Relaxed structures from a DFT study of NH2 adsorbed on bare W(110)

They can include metastable forms and reference structures, such as a clean host or a free molecule. Learned potentials proposed many of the starting structures, and made any amorphous part.

A slab (H2NW64), relaxed in r2SCAN+rVV10 with the first 32 atoms held:
67
Lattice="10.9511 0 0 -3.6504 10.3248 0 0 0 24" pbc="T T F"
W 0.913 1.291 5
W 3.65 1.291 5
W 6.388 1.291 5
W 9.126 1.291 5
W 0 3.872 5
W 2.738 3.872 5
W 5.476 3.872 5
W 8.213 3.872 5
W -0.913 6.453 5
W 1.825 6.453 5
W 4.563 6.453 5
W 7.301 6.453 5
W -1.825 9.034 5
W 0.913 9.034 5
W 3.65 9.034 5
W 6.388 9.034 5
W 0 0 7.235
W 2.738 0 7.235
W 5.476 0 7.235
W 8.213 0 7.235
W -0.913 2.581 7.235
W 1.825 2.581 7.235
W 4.563 2.581 7.235
W 7.301 2.581 7.235
W -1.825 5.162 7.235
W 0.913 5.162 7.235
W 3.65 5.162 7.235
W 6.388 5.162 7.235
W -2.738 7.744 7.235
W 0 7.744 7.235
W 2.738 7.744 7.235
W 5.476 7.744 7.235
W 0.91 1.289 9.48
W 3.65 1.288 9.476
W 6.391 1.291 9.467
W 9.126 1.293 9.476
W -0.003 3.874 9.477
W 2.727 3.873 9.475
W 5.468 3.88 9.491
W 8.206 3.881 9.481
W 1.833 6.443 9.481
W 4.571 6.444 9.491
W -0.91 6.451 9.477
W 7.312 6.452 9.475
W -1.823 9.035 9.48
W 0.913 9.031 9.476
W 3.648 9.033 9.467
W 6.389 9.036 9.476
W 0.007 0.004 11.645
W 8.208 0.011 11.636
W 4.551 2.524 11.606
W 1.816 2.583 11.636
W 7.283 2.571 11.635
W 10.033 2.585 11.639
W 0.929 5.162 11.64
W 9.11 5.162 11.64
W -2.729 7.741 11.636
W 0.006 7.74 11.639
W 2.757 7.752 11.635
W 5.488 7.799 11.607
W -0.919 10.32 11.645
W 1.831 10.313 11.636
W 6.388 5.147 11.729
W 3.651 5.177 11.729
N 5.02 5.156 13.409
H 5.093 4.337 14.003
H 4.946 5.972 14.008

A slab (H2NW64), relaxed in r2SCAN+rVV10 with the first 32 atoms held:
67
Lattice="10.9511 0 0 -3.6504 10.3248 0 0 0 24" pbc="T T F"
W 0.913 1.291 5
W 3.65 1.291 5
W 6.388 1.291 5
W 9.126 1.291 5
W 0 3.872 5
W 2.738 3.872 5
W 5.476 3.872 5
W 8.213 3.872 5
W -0.913 6.453 5
W 1.825 6.453 5
W 4.563 6.453 5
W 7.301 6.453 5
W -1.825 9.034 5
W 0.913 9.034 5
W 3.65 9.034 5
W 6.388 9.034 5
W 0 0 7.235
W 2.738 0 7.235
W 5.476 0 7.235
W 8.213 0 7.235
W -0.913 2.581 7.235
W 1.825 2.581 7.235
W 4.563 2.581 7.235
W 7.301 2.581 7.235
W -1.825 5.162 7.235
W 0.913 5.162 7.235
W 3.65 5.162 7.235
W 6.388 5.162 7.235
W -2.738 7.744 7.235
W 0 7.744 7.235
W 2.738 7.744 7.235
W 5.476 7.744 7.235
W 0.911 1.289 9.476
W 3.655 1.281 9.475
W 6.377 1.294 9.481
W 9.123 1.289 9.476
W 0 3.874 9.467
W 2.749 3.867 9.491
W 5.465 3.876 9.491
W 8.213 3.869 9.467
W 1.836 6.449 9.48
W -0.91 6.454 9.476
W 4.558 6.463 9.475
W 7.302 6.454 9.476
W -1.826 9.032 9.48
W 0.915 9.032 9.477
W 3.648 9.036 9.477
W 6.389 9.037 9.48
W 5.47 0.015 11.64
W 8.208 0.004 11.639
W 1.777 2.551 11.607
W 7.303 2.602 11.635
W 10.026 2.583 11.636
W 0.911 5.141 11.635
W -1.812 5.161 11.636
W 6.437 5.193 11.607
W 0.005 7.739 11.639
W 2.743 7.728 11.64
W -2.736 7.752 11.645
W 5.471 7.752 11.636
W -0.907 10.317 11.636
W 7.299 10.317 11.645
W 4.576 2.586 11.729
W 3.637 5.157 11.729
N 4.109 3.873 13.409
H 3.314 3.671 14.007
H 4.905 4.076 14.005

A slab (H2NW64), relaxed in r2SCAN+rVV10 with the first 32 atoms held:
67
Lattice="10.9511 0 0 -3.6504 10.3248 0 0 0 24" pbc="T T F"
W 0.913 1.291 5
W 3.65 1.291 5
W 6.388 1.291 5
W 9.126 1.291 5
W 0 3.872 5
W 2.738 3.872 5
W 5.476 3.872 5
W 8.213 3.872 5
W -0.913 6.453 5
W 1.825 6.453 5
W 4.563 6.453 5
W 7.301 6.453 5
W -1.825 9.034 5
W 0.913 9.034 5
W 3.65 9.034 5
W 6.388 9.034 5
W 0 0 7.235
W 2.738 0 7.235
W 5.476 0 7.235
W 8.213 0 7.235
W -0.913 2.581 7.235
W 1.825 2.581 7.235
W 4.563 2.581 7.235
W 7.301 2.581 7.235
W -1.825 5.162 7.235
W 0.913 5.162 7.235
W 3.65 5.162 7.235
W 6.388 5.162 7.235
W -2.738 7.744 7.235
W 0 7.744 7.235
W 2.738 7.744 7.235
W 5.476 7.744 7.235
W 0.907 1.291 9.475
W 3.641 1.29 9.466
W 6.383 1.293 9.485
W 9.126 1.291 9.47
W -0.003 3.87 9.474
W 2.738 3.867 9.489
W 5.479 3.869 9.499
W 8.208 3.876 9.486
W -0.915 6.456 9.477
W 1.824 6.454 9.474
W 4.567 6.453 9.488
W 7.298 6.468 9.464
W -1.825 9.036 9.479
W 0.912 9.036 9.477
W 3.652 9.036 9.475
W 6.386 9.036 9.48
W 0.002 0.013 11.636
W 2.744 0.012 11.632
W 8.207 0.006 11.637
W -0.916 2.598 11.639
W -1.823 5.17 11.628
W 0.888 5.178 11.639
W 2.73 7.749 11.645
W 5.471 7.724 11.643
W 8.193 7.744 11.636
W -0.017 7.757 11.64
W 1.826 10.321 11.627
W 7.34 2.547 11.685
W 1.825 2.597 11.664
W 4.561 2.567 11.706
W 3.569 5.23 11.656
W 6.385 5.173 11.698
H 3.246 3.459 12.768
N 6.013 3.529 12.93
H 5.936 3.573 13.942

A slab (H2NW64), relaxed in rev-vdW-DF2 with the first 32 atoms held:
67
Lattice="10.9873 0 0 -3.6624 10.3589 0 0 0 24.0792" pbc="T T F"
W 0.916 1.295 5.016
W 3.662 1.295 5.016
W 6.409 1.295 5.016
W 9.156 1.295 5.016
W 0 3.885 5.016
W 2.747 3.885 5.016
W 5.494 3.885 5.016
W 8.24 3.885 5.016
W -0.916 6.474 5.016
W 1.831 6.474 5.016
W 4.578 6.474 5.016
W 7.325 6.474 5.016
W -1.831 9.064 5.016
W 0.916 9.064 5.016
W 3.662 9.064 5.016
W 6.409 9.064 5.016
W 0 0 7.259
W 2.747 0 7.259
W 5.494 0 7.259
W 8.24 0 7.259
W -0.916 2.59 7.259
W 1.831 2.59 7.259
W 4.578 2.59 7.259
W 7.325 2.59 7.259
W -1.831 5.179 7.259
W 0.916 5.179 7.259
W 3.662 5.179 7.259
W 6.409 5.179 7.259
W -2.747 7.77 7.259
W 0 7.77 7.259
W 2.747 7.77 7.259
W 5.494 7.77 7.259
W 0.904 1.297 9.502
W 3.655 1.304 9.518
W 6.402 1.305 9.508
W 9.152 1.297 9.505
W 0.008 3.875 9.508
W 2.755 3.875 9.518
W 5.505 3.883 9.502
W 8.244 3.883 9.505
W -0.915 6.472 9.503
W 1.829 6.474 9.494
W 4.579 6.477 9.502
W 7.326 6.474 9.507
W -1.833 9.062 9.502
W 0.918 9.064 9.494
W 3.663 9.067 9.503
W 6.408 9.064 9.508
W 3.679 5.238 11.638
W -0.931 10.301 11.638
W 8.234 0.004 11.671
W 10.977 0 11.669
W -0.898 2.588 11.672
W 7.307 2.591 11.672
W -1.825 5.175 11.671
W 0.935 5.189 11.668
W 6.42 5.179 11.669
W 0.006 7.756 11.668
W 2.74 7.782 11.668
W 5.5 7.775 11.677
W 8.234 7.764 11.677
W 1.811 10.35 11.668
W 1.829 2.608 11.757
W 4.58 2.571 11.757
N 3.205 2.589 13.441
H 3.271 1.761 14.042
H 3.137 3.415 14.044

A slab (H2NW64), relaxed in vdW-DF2 with the first 32 atoms held:
67
Lattice="11.2424 0 0 -3.7475 10.5994 0 0 0 24.6384" pbc="T T F"
W 0.937 1.325 5.133
W 3.747 1.325 5.133
W 6.558 1.325 5.133
W 9.369 1.325 5.133
W 0 3.975 5.133
W 2.811 3.975 5.133
W 5.622 3.975 5.133
W 8.431 3.975 5.133
W -0.937 6.625 5.133
W 1.873 6.625 5.133
W 4.684 6.625 5.133
W 7.495 6.625 5.133
W -1.874 9.274 5.133
W 0.937 9.274 5.133
W 3.747 9.274 5.133
W 6.558 9.274 5.133
W 0 0 7.427
W 2.811 0 7.427
W 5.622 0 7.427
W 8.431 0 7.427
W -0.937 2.65 7.427
W 1.873 2.65 7.427
W 4.684 2.65 7.427
W 7.495 2.65 7.427
W -1.874 5.299 7.427
W 0.937 5.299 7.427
W 3.747 5.299 7.427
W 6.558 5.299 7.427
W -2.811 7.95 7.427
W 0 7.95 7.427
W 2.811 7.95 7.427
W 5.622 7.95 7.427
W 0.925 1.327 9.727
W 3.738 1.336 9.747
W 6.548 1.337 9.733
W 9.364 1.327 9.729
W 0.01 3.963 9.733
W 2.819 3.963 9.747
W 5.633 3.973 9.727
W 8.436 3.973 9.729
W -0.937 6.621 9.727
W 1.87 6.624 9.717
W 4.685 6.629 9.726
W 7.496 6.625 9.731
W -1.875 9.271 9.726
W 0.94 9.275 9.717
W 3.747 9.278 9.727
W 6.557 9.274 9.732
W 8.424 0.006 11.946
W -0.915 2.646 11.948
W 7.473 2.653 11.948
W -1.866 5.294 11.946
W 0.957 5.31 11.944
W 6.569 5.301 11.944
W 3.769 5.371 11.909
W 0.007 7.934 11.943
W 2.803 7.965 11.943
W -0.957 10.529 11.909
W 1.853 10.59 11.944
W 7.484 10.598 11.944
W 4.697 2.627 12.041
W 1.861 2.672 12.041
W 8.423 7.943 11.954
W 5.63 7.957 11.954
N 3.279 2.649 13.762
H 3.333 1.829 14.363
H 3.224 3.468 14.365

A slab (H2NW64), relaxed in RPBE with the first 32 atoms held:
67
Lattice="11.0749 0 0 -3.6916 10.4415 0 0 0 24.2712" pbc="T T F"
W 0.923 1.306 5.057
W 3.691 1.306 5.057
W 6.46 1.306 5.057
W 9.229 1.306 5.057
W 0 3.916 5.057
W 2.769 3.916 5.057
W 5.538 3.916 5.057
W 8.306 3.916 5.057
W -0.923 6.526 5.057
W 1.846 6.526 5.057
W 4.615 6.526 5.057
W 7.383 6.526 5.057
W -1.846 9.136 5.057
W 0.923 9.136 5.057
W 3.691 9.136 5.057
W 6.46 9.136 5.057
W 0 0 7.317
W 2.769 0 7.317
W 5.538 0 7.317
W 8.306 0 7.317
W -0.923 2.61 7.317
W 1.846 2.61 7.317
W 4.615 2.61 7.317
W 7.384 2.61 7.317
W -1.846 5.22 7.317
W 0.923 5.22 7.317
W 3.691 5.22 7.317
W 6.46 5.22 7.317
W -2.769 7.831 7.317
W 0 7.831 7.317
W 2.769 7.831 7.317
W 5.538 7.831 7.317
W 0.912 1.307 9.581
W 3.683 1.315 9.599
W 6.451 1.316 9.588
W 9.226 1.308 9.584
W 0.01 3.905 9.588
W 2.777 3.905 9.599
W 5.549 3.915 9.581
W 8.309 3.914 9.584
W -0.922 6.522 9.582
W 1.844 6.525 9.573
W 4.615 6.53 9.581
W 7.385 6.527 9.586
W -1.847 9.133 9.581
W 0.925 9.137 9.573
W 3.691 9.14 9.582
W 6.458 9.135 9.586
W 3.709 5.282 11.73
W -0.939 10.381 11.73
W 8.299 0.004 11.764
W 11.065 0.001 11.761
W -0.904 2.609 11.765
W 7.364 2.611 11.765
W -1.839 5.216 11.764
W 0.944 5.231 11.761
W 6.47 5.22 11.761
W 0.006 7.818 11.761
W 2.763 7.844 11.761
W 5.544 7.837 11.769
W 8.3 7.826 11.769
W 1.825 10.432 11.761
W 1.848 2.628 11.86
W 4.612 2.592 11.86
N 3.23 2.609 13.564
H 3.295 1.786 14.165
H 3.164 3.431 14.167

A slab (H2NW64), relaxed in rev-vdW-DF2 with the first 32 atoms held:
67
Lattice="10.9873 0 0 -3.6624 10.3589 0 0 0 24.0792" pbc="T T F"
W 0.916 1.295 5.016
W 3.662 1.295 5.016
W 6.409 1.295 5.016
W 9.156 1.295 5.016
W 0 3.885 5.016
W 2.747 3.885 5.016
W 5.494 3.885 5.016
W 8.24 3.885 5.016
W -0.916 6.474 5.016
W 1.831 6.474 5.016
W 4.578 6.474 5.016
W 7.325 6.474 5.016
W -1.831 9.064 5.016
W 0.916 9.064 5.016
W 3.662 9.064 5.016
W 6.409 9.064 5.016
W 0 0 7.259
W 2.747 0 7.259
W 5.494 0 7.259
W 8.24 0 7.259
W -0.916 2.59 7.259
W 1.831 2.59 7.259
W 4.578 2.59 7.259
W 7.325 2.59 7.259
W -1.831 5.179 7.259
W 0.916 5.179 7.259
W 3.662 5.179 7.259
W 6.409 5.179 7.259
W -2.747 7.77 7.259
W 0 7.77 7.259
W 2.747 7.77 7.259
W 5.494 7.77 7.259
W 0.909 1.296 9.501
W 3.652 1.294 9.492
W 6.403 1.297 9.513
W 9.156 1.295 9.497
W -0.003 3.883 9.501
W 2.747 3.879 9.515
W 5.498 3.881 9.525
W 8.235 3.889 9.513
W -0.919 6.477 9.504
W 1.83 6.475 9.501
W 4.583 6.475 9.514
W 7.321 6.49 9.49
W -1.831 9.066 9.507
W 0.915 9.066 9.505
W 3.663 9.066 9.502
W 6.407 9.066 9.507
W 0.002 0.013 11.667
W 2.754 0.016 11.663
W 8.236 0.003 11.669
W 7.374 2.549 11.712
W -0.918 2.606 11.671
W 1.83 2.606 11.695
W 4.578 2.582 11.738
W -1.832 5.188 11.661
W 0.887 5.197 11.671
W 3.575 5.25 11.685
W 6.398 5.188 11.729
W 5.489 7.749 11.676
W -0.017 7.782 11.672
W 2.736 7.778 11.678
W 8.218 7.768 11.668
W 1.83 10.357 11.661
H 3.265 3.466 12.809
N 6.05 3.526 12.966
H 5.983 3.566 13.988

A slab (H2NW64), relaxed in vdW-DF2 with the first 32 atoms held:
67
Lattice="11.2424 0 0 -3.7475 10.5994 0 0 0 24.6384" pbc="T T F"
W 0.937 1.325 5.133
W 3.747 1.325 5.133
W 6.558 1.325 5.133
W 9.369 1.325 5.133
W 0 3.975 5.133
W 2.811 3.975 5.133
W 5.622 3.975 5.133
W 8.431 3.975 5.133
W -0.937 6.625 5.133
W 1.873 6.625 5.133
W 4.684 6.625 5.133
W 7.495 6.625 5.133
W -1.874 9.274 5.133
W 0.937 9.274 5.133
W 3.747 9.274 5.133
W 6.558 9.274 5.133
W 0 0 7.427
W 2.811 0 7.427
W 5.622 0 7.427
W 8.431 0 7.427
W -0.937 2.65 7.427
W 1.873 2.65 7.427
W 4.684 2.65 7.427
W 7.495 2.65 7.427
W -1.874 5.299 7.427
W 0.937 5.299 7.427
W 3.747 5.299 7.427
W 6.558 5.299 7.427
W -2.811 7.95 7.427
W 0 7.95 7.427
W 2.811 7.95 7.427
W 5.622 7.95 7.427
W 0.928 1.325 9.724
W 3.735 1.325 9.716
W 6.552 1.328 9.738
W 9.368 1.325 9.72
W -0.002 3.97 9.726
W 2.812 3.967 9.743
W 8.426 3.979 9.74
W -0.941 6.627 9.728
W 1.87 6.626 9.722
W 4.688 6.624 9.742
W 7.49 6.641 9.714
W -1.874 9.276 9.73
W 0.936 9.277 9.727
W 3.749 9.276 9.726
W 6.555 9.276 9.731
W 5.627 3.971 9.753
W -0.001 0.016 11.941
W 2.813 0.01 11.934
W 5.614 0 11.932
W 8.425 0.005 11.944
W -0.934 2.666 11.946
W -1.874 5.312 11.933
W 0.908 5.319 11.946
W 8.409 7.949 11.943
W -0.016 7.964 11.947
W 4.677 2.627 12.02
W 7.557 2.598 11.99
W 1.88 2.669 11.979
W 6.544 5.315 12.01
W 3.649 5.391 11.955
W 5.624 7.926 11.954
W 2.802 7.96 11.952
H 3.337 3.408 13.142
N 6.2 3.602 13.254
H 6.14 3.633 14.271

A slab (H2NW64), relaxed in RPBE with the first 32 atoms held:
67
Lattice="11.0749 0 0 -3.6916 10.4415 0 0 0 24.2712" pbc="T T F"
W 0.923 1.306 5.057
W 3.691 1.306 5.057
W 6.46 1.306 5.057
W 9.229 1.306 5.057
W 0 3.916 5.057
W 2.769 3.916 5.057
W 5.538 3.916 5.057
W 8.306 3.916 5.057
W -0.923 6.526 5.057
W 1.846 6.526 5.057
W 4.615 6.526 5.057
W 7.383 6.526 5.057
W -1.846 9.136 5.057
W 0.923 9.136 5.057
W 3.691 9.136 5.057
W 6.46 9.136 5.057
W 0 0 7.317
W 2.769 0 7.317
W 5.538 0 7.317
W 8.306 0 7.317
W -0.923 2.61 7.317
W 1.846 2.61 7.317
W 4.615 2.61 7.317
W 7.384 2.61 7.317
W -1.846 5.22 7.317
W 0.923 5.22 7.317
W 3.691 5.22 7.317
W 6.46 5.22 7.317
W -2.769 7.831 7.317
W 0 7.831 7.317
W 2.769 7.831 7.317
W 5.538 7.831 7.317
W 0.917 1.306 9.58
W 3.681 1.305 9.571
W 6.454 1.308 9.592
W 9.229 1.305 9.577
W -0.003 3.913 9.58
W 2.769 3.909 9.595
W 5.542 3.912 9.606
W 8.301 3.92 9.593
W -0.926 6.529 9.583
W 1.844 6.527 9.58
W 4.619 6.526 9.594
W 7.38 6.541 9.569
W -1.846 9.138 9.586
W 0.922 9.138 9.583
W 3.693 9.138 9.581
W 6.458 9.138 9.586
W 0.002 0.013 11.76
W 2.776 0.015 11.755
W 8.301 0.005 11.761
W -0.925 2.627 11.763
W 1.846 2.627 11.789
W 4.615 2.603 11.835
W 7.428 2.572 11.812
W -1.843 5.229 11.753
W 0.896 5.237 11.764
W 6.452 5.227 11.825
W 3.604 5.292 11.779
W -0.017 7.844 11.764
W 2.759 7.838 11.77
W 5.533 7.809 11.768
W 8.284 7.829 11.76
W 1.845 10.438 11.753
H 3.29 3.487 12.902
N 6.101 3.556 13.073
H 6.035 3.595 14.092
